Relaxed surfaces of Ta3C8Sc6Br (P-3m1)

Miller indices refer to the conventional cell with roughly a = 3.3 Å, c = 25.2 Å. A slab's termination, or an adsorbate's site, needn't be the most stable one. Unless it was free, the lattice is the bulk crystal's, which may come from another functional.

A (0001) slab with Br3C6Sc6Ta3 beyond the crystal's formula (Br6C30Sc24Ta12), relaxed in r2SCAN:
72
Lattice="3.2579 0 0 0 5.6429 0 0 0 65.3443" pbc="T T F"
Br 0 0.058 7.724
Br 1.629 2.87 7.66
Sc 0 1.987 9.562
Sc 1.629 4.68 9.613
C 0 3.774 10.761
Sc 1.629 2.861 12.268
Sc 0 5.582 12.338
C 0 1.86 13.562
C 1.629 4.703 13.582
Ta 1.629 0.94 14.864
Ta 0 3.748 14.891
C 1.629 2.817 16.035
C 0 5.631 16.046
Sc 0 1.869 17.472
Sc 1.629 4.699 17.471
C 1.629 0.934 18.846
C 0 3.752 18.849
Ta 1.629 2.814 20.069
Ta 0 5.635 20.074
C 0 1.872 21.294
C 1.629 4.695 21.292
Sc 1.629 0.934 22.684
Sc 0 3.754 22.684
C 1.629 2.815 24.089
C 0 5.635 24.091
Ta 0 1.874 25.303
Ta 1.629 4.696 25.301
C 1.629 0.934 26.535
C 0 3.754 26.536
Sc 1.629 2.815 27.935
Sc 0 5.636 27.936
C 0 1.874 29.385
C 1.629 4.696 29.384
Sc 1.629 0.934 30.439
Sc 0 3.756 30.438
Br 0 0 32.672
Br 1.629 2.821 32.672
Sc 0 1.887 34.906
Sc 1.629 4.708 34.906
C 1.629 0.947 35.96
C 0 3.769 35.96
Sc 0 0.007 37.409
Sc 1.629 2.828 37.409
C 0 1.889 38.809
C 1.629 4.709 38.81
Ta 1.629 0.947 40.043
Ta 0 3.769 40.042
C 0 0.008 41.253
C 1.629 2.828 41.255
Sc 0 1.889 42.66
Sc 1.629 4.709 42.66
C 1.629 0.947 44.052
C 0 3.771 44.05
Ta 0 0.008 45.271
Ta 1.629 2.829 45.275
C 0 1.89 46.496
C 1.629 4.708 46.499
Sc 1.629 0.944 47.873
Sc 0 3.774 47.872
C 0 0.011 49.298
C 1.629 2.826 49.309
Ta 0 1.895 50.453
Ta 1.629 4.703 50.481
C 1.629 0.94 51.762
C 0 3.783 51.782
Sc 0 0.061 53.006
Sc 1.629 2.782 53.076
C 0 1.869 54.583
Sc 1.629 0.963 55.731
Sc 0 3.656 55.782
Br 0 5.585 57.62
Br 1.629 2.773 57.685

A (0001) slab with Br beyond the crystal's formula (Br2C8Sc6Ta3), relaxed in r2SCAN:
19
Lattice="3.2579 0 0 -1.629 2.8214 0 0 0 40.1221" pbc="T T F"
Br 0 0 7.638
Sc 0 1.881 9.557
C 1.629 0.94 10.782
Sc 0 0 12.155
C 0 1.881 13.605
Ta 1.629 0.94 14.809
C 0 0 16.041
Sc 0 1.881 17.438
C 1.629 0.94 18.84
Ta 0 0 20.061
C 0 1.881 21.282
Sc 1.629 0.94 22.684
C 0 0 24.081
Ta 0 1.881 25.314
C 1.629 0.94 26.517
Sc 0 0 27.967
C 0 1.881 29.34
Sc 1.629 0.94 30.565
Br 0 0 32.484

A (0001) slab with BrC6Sc6Ta2 beyond the crystal's formula (Br2C14Sc12Ta5), relaxed in r2SCAN:
33
Lattice="3.2579 0 0 -1.629 2.8214 0 0 0 60.105" pbc="T T F"
Sc 1.629 0.94 7.588
C 0 0 8.783
Ta 0 1.881 10.131
C 1.629 0.94 11.296
Sc 0 0 12.719
C 0 1.881 14.154
Sc 1.629 0.94 15.212
Br 0 0 17.444
Sc 0 1.881 19.676
C 1.629 0.94 20.73
Sc 0 0 22.18
C 0 1.881 23.582
Ta 1.629 0.94 24.814
C 0 0 26.03
Sc 0 1.881 27.433
C 1.629 0.94 28.831
Ta 0 0 30.052
C 0 1.881 31.274
Sc 1.629 0.94 32.672
C 0 0 34.075
Ta 0 1.881 35.291
C 1.629 0.94 36.523
Sc 0 0 37.925
C 0 1.881 39.375
Sc 1.629 0.94 40.429
Br 0 0 42.661
Sc 0 1.881 44.893
C 1.629 0.94 45.951
Sc 0 0 47.386
C 0 1.881 48.809
Ta 1.629 0.94 49.974
C 0 0 51.322
Sc 0 1.881 52.517
